Crystal record: NbCr2InB4 (Pmmm)

NbCr2InB4 was modelled from VCr2AlB4 (Pmmm; itself a constructed crystal) by replacing Al by In, then replacing V by Nb.

Structure relaxed by r2SCAN in our DFT code. Relaxed separately: the hybrid HSE06 (our DFT code) and PBEsol (our DFT code).

Computing times, on virtual CPUs of a shared AMD EPYC server
Method | k-points | One run
r2SCAN (our DFT code) | 14×14×5 | 84 s on 1 CPU
r2SCAN (VASP) | 14×14×5 | not given
PBEsol (our DFT code) | 14×14×5 | 50 s on 1 CPU
r2SCAN+rVV10 (our DFT code) | 14×14×5 | 53 s on 1 CPU
HSE06 (our DFT code) | 11×11×4 | 60 s on 4 CPUs
RPA@r2SCAN (VASP) | n/a | not given
One run is the wall time to compute the 8-atom cell from scratch, at fixed geometry with those k-points, plus any analysis of its bands, orbitals and charges, which differs between methods. The RPA's time for a cell covers about twenty starts of its program, on the primitive cell and several k-meshes, which count as one run.

The properties listed below are for a state with no moment on Cr. HSE06 tends to make a metal's bands too wide and its moments too large, so a GGA is often nearer to measurement. The density of states is a broadened average over interpolated bands, and can be 20% or more from the value at the Fermi level itself.

Property | r2SCAN | HSE06 | PBEsol
Formation energy (eV/atom) | −0.313 | −0.127 | −0.416
Volume per atom (Å³) | 10.22 | 10.06 | 10.08
Bulk modulus (GPa) | n/a | n/a | 220
Density of states at E_F (states/eV per atom) | 0.46 | 0.31 | 0.50
Shear modulus (GPa) | n/a | n/a | 112
Debye temperature from elasticity (K) | n/a | n/a | 602

It has no band gap in r2SCAN, and the states at the Fermi level are mainly Cr d. It has none in HSE06 either. N12 in the program VASP disagrees on the formation energy, giving −0.539 eV/atom.

At 0 K, PBEsol finds no imaginary vibration at the zone centre. The RPA's numerical error is about 5 meV per atom in a crystal with a clear gap and 15 in one without, or at times three times that, so it doesn't resolve smaller differences. Its formation energies count from magnetic elements whose own energies can be 0.1 to 0.2 eV per atom off. In RPA@r2SCAN (VASP), at the r2SCAN geometry, this crystal's formation energy from the elements is −0.376 eV/atom.

{"space_group": "Pmmm (No. 47)", "abc_angstrom": [3.015, 3.084, 8.796], "angles": [90, 90, 90], "sites": [["B", "2r", 0, 0.5, 0.2143], ["B", "2t", 0.5, 0.5, 0.1099], ["In", "1g", 0, 0.5, 0.5], ["Nb", "1a", 0, 0, 0], ["Cr", "2s", 0.5, 0, 0.2785]]}